Relaxed point defects in SnMg15Te16 (I-43m)

Each is one defect in a periodic cell, named by the atoms that it adds and removes. Nearby atoms may have rearranged, and its site needn't be the most stable one. Unless it was free, the lattice is the bulk crystal's, which may come from another functional.

One interstitial H atom (HMg30Sn2Te32, charge +1), relaxed in r2SCAN:
65
Lattice="0 0 -13.0182 0 13.0182 0 13.0182 0 0" pbc="T T T"
Sn 0.165 0.167 -12.863
Te 8.13 1.578 -11.456
Te 1.578 8.129 -11.457
Te 11.349 11.348 -11.482
Te 11.423 4.847 -11.449
Te 5.002 5.003 -11.385
Te 8.188 8.187 -11.388
Te 4.848 11.422 -11.45
Te 2.122 2.119 -10.922
H 3.106 3.098 -9.979
Mg 9.752 0 -9.81
Mg 6.568 3.23 -9.813
Mg 9.844 6.52 -9.844
Mg 3.232 6.568 -9.813
Mg 0.001 9.751 -9.81
Mg 6.522 9.844 -9.845
Mg 12.954 3.449 -9.586
Mg 3.45 12.95 -9.585
Te 8.377 4.733 -8.307
Te 4.735 8.378 -8.307
Te 11.422 1.582 -8.196
Te 11.413 8.142 -8.167
Te 1.582 11.419 -8.195
Te 8.144 11.411 -8.167
Te 5.006 1.668 -8.033
Te 1.671 5.004 -8.033
Sn 6.414 6.413 -6.626
Mg 9.748 9.747 -6.578
Mg 3.234 3.232 -6.463
Mg 9.84 3.188 -6.524
Mg 3.189 9.839 -6.523
Mg 12.994 12.994 -6.541
Mg 0 6.585 -6.449
Mg 6.586 13.015 -6.447
Te 1.581 1.58 -4.911
Te 8.185 1.65 -4.852
Te 11.41 4.861 -4.9
Te 1.651 8.184 -4.851
Te 8.166 8.166 -4.869
Te 4.861 11.41 -4.899
Te 11.364 11.363 -4.945
Te 4.74 4.739 -4.654
Mg 3.225 0.002 -3.286
Mg 0.002 3.224 -3.287
Mg 9.748 6.451 -3.294
Mg 6.45 9.746 -3.292
Mg 12.928 9.729 -3.31
Mg 9.73 12.927 -3.31
Mg 6.522 3.193 -3.19
Mg 3.193 6.519 -3.189
Te 11.354 1.557 -1.681
Te 11.362 8.089 -1.681
Te 1.556 11.355 -1.68
Te 8.09 11.361 -1.681
Te 4.848 1.58 -1.622
Te 1.581 4.843 -1.621
Te 8.147 4.865 -1.622
Te 4.864 8.146 -1.621
Mg 3.446 3.443 -0.096
Mg 9.727 9.726 -0.12
Mg 9.757 3.228 -0.008
Mg 12.993 6.499 -0.046
Mg 6.592 6.592 -0.024
Mg 3.227 9.757 -0.008
Mg 6.501 12.992 -0.045

One interstitial H atom (HMg30Sn2Te32, charge -1), loosely relaxed in r2SCAN:
65
Lattice="0 0 -13.0182 0 13.0182 0 13.0182 0 0" pbc="T T T"
Mg 6.517 6.538 -13.008
Mg 12.993 6.54 -13.008
Mg 3.268 9.778 -12.987
Mg 9.705 9.777 -12.993
Sn 0.415 12.761 -12.534
Te 8.124 1.645 -11.404
Te 11.36 4.919 -11.417
Te 4.915 4.968 -11.353
Te 8.104 8.142 -11.363
Te 1.579 8.166 -11.396
Te 4.949 11.402 -11.448
H 1.615 11.871 -11.366
Te 1.833 2.056 -11.141
Te 11.165 11.227 -11.133
Mg 2.948 12.782 -10.037
Mg 6.408 3.157 -9.774
Mg 3.188 6.543 -9.783
Mg 9.763 6.518 -9.784
Mg 6.521 9.837 -9.776
Mg 9.682 0.045 -9.694
Mg 12.955 3.406 -9.677
Mg 12.999 9.747 -9.683
Te 8.236 4.713 -8.285
Te 4.7 8.354 -8.263
Te 4.755 1.506 -8.218
Te 11.389 1.652 -8.123
Te 1.616 4.972 -8.053
Te 11.343 8.101 -8.076
Te 8.09 11.418 -8.071
Te 1.532 11.398 -8.038
Mg 3.207 3.168 -6.569
Mg 12.975 0.04 -6.462
Mg 6.433 0.056 -6.532
Mg 9.764 3.239 -6.478
Sn 6.458 6.506 -6.537
Mg 9.78 9.822 -6.493
Mg 12.984 6.537 -6.44
Mg 3.192 9.844 -6.445
Te 1.573 1.657 -4.855
Te 8.076 1.653 -4.894
Te 11.344 4.908 -4.859
Te 1.605 8.155 -4.859
Te 4.892 11.423 -4.871
Te 11.36 11.442 -4.845
Te 4.703 4.734 -4.749
Te 8.224 8.275 -4.742
Mg 3.27 0.06 -3.29
Mg 12.989 9.792 -3.259
Mg 9.743 0.092 -3.233
Mg 6.494 3.246 -3.212
Mg 12.926 3.255 -3.214
Mg 3.195 6.53 -3.215
Mg 9.772 6.531 -3.194
Mg 6.472 9.823 -3.188
Te 1.813 11.263 -1.796
Te 4.851 1.66 -1.588
Te 11.333 1.671 -1.642
Te 1.565 4.918 -1.626
Te 8.108 4.909 -1.622
Te 4.881 8.116 -1.618
Te 11.378 8.191 -1.593
Te 8.137 11.433 -1.617
Mg 6.522 0.041 -0.014
Mg 9.761 3.253 -0.044
Mg 3.293 3.409 -0.019

One interstitial H atom (HMg30Sn2Te32, atomic moments summing to 0.6 μB), loosely relaxed in r2SCAN:
65
Lattice="0 0 -13.0182 0 13.0182 0 13.0182 0 0" pbc="T T T"
Mg 6.518 6.531 -13.004
Mg 12.986 6.532 -13.006
Mg 3.283 9.74 -12.987
Sn 0.461 12.699 -12.505
Te 8.115 1.656 -11.412
Te 11.349 4.918 -11.42
Te 1.568 8.17 -11.405
Te 8.113 8.164 -11.365
Te 4.892 11.425 -11.436
H 1.573 11.71 -11.403
Te 4.891 4.953 -11.348
Te 1.76 2.005 -11.213
Te 11.197 11.276 -11.207
Mg 3.084 12.91 -9.891
Mg 6.438 3.195 -9.773
Mg 9.759 6.525 -9.783
Mg 3.187 6.561 -9.784
Mg 6.502 9.852 -9.79
Mg 9.672 0.092 -9.697
Mg 12.917 3.419 -9.669
Mg 13.002 9.733 -9.685
Te 8.251 4.729 -8.268
Te 4.696 8.37 -8.275
Te 4.785 1.564 -8.188
Te 11.388 1.653 -8.119
Te 1.621 4.953 -8.08
Te 11.344 8.118 -8.089
Te 1.536 11.425 -8.085
Te 8.102 11.425 -8.1
Mg 6.454 0.047 -6.515
Mg 12.973 0.036 -6.468
Mg 3.2 3.197 -6.535
Mg 9.769 3.24 -6.467
Sn 6.445 6.514 -6.529
Mg 12.984 6.53 -6.452
Mg 9.765 9.819 -6.495
Mg 3.18 9.853 -6.47
Te 8.101 1.642 -4.873
Te 1.561 1.658 -4.859
Te 1.607 8.164 -4.86
Te 4.869 11.424 -4.866
Te 11.347 11.449 -4.856
Te 11.365 4.893 -4.85
Te 4.706 4.732 -4.724
Te 8.223 8.269 -4.743
Mg 3.276 0.097 -3.3
Mg 12.938 9.766 -3.289
Mg 9.769 0.089 -3.203
Mg 6.508 3.242 -3.205
Mg 12.931 3.232 -3.189
Mg 3.191 6.528 -3.214
Mg 9.766 6.511 -3.205
Mg 6.472 9.819 -3.203
Te 1.762 11.286 -1.774
Te 11.418 1.588 -1.553
Te 4.854 1.657 -1.585
Te 1.555 4.92 -1.626
Te 8.122 4.894 -1.604
Te 4.88 8.12 -1.624
Te 11.374 8.169 -1.6
Te 8.116 11.447 -1.626
Mg 3.303 3.421 -0.054
Mg 6.506 0.037 -0.002
Mg 9.783 3.232 -0.041
Mg 9.682 9.764 -0.036
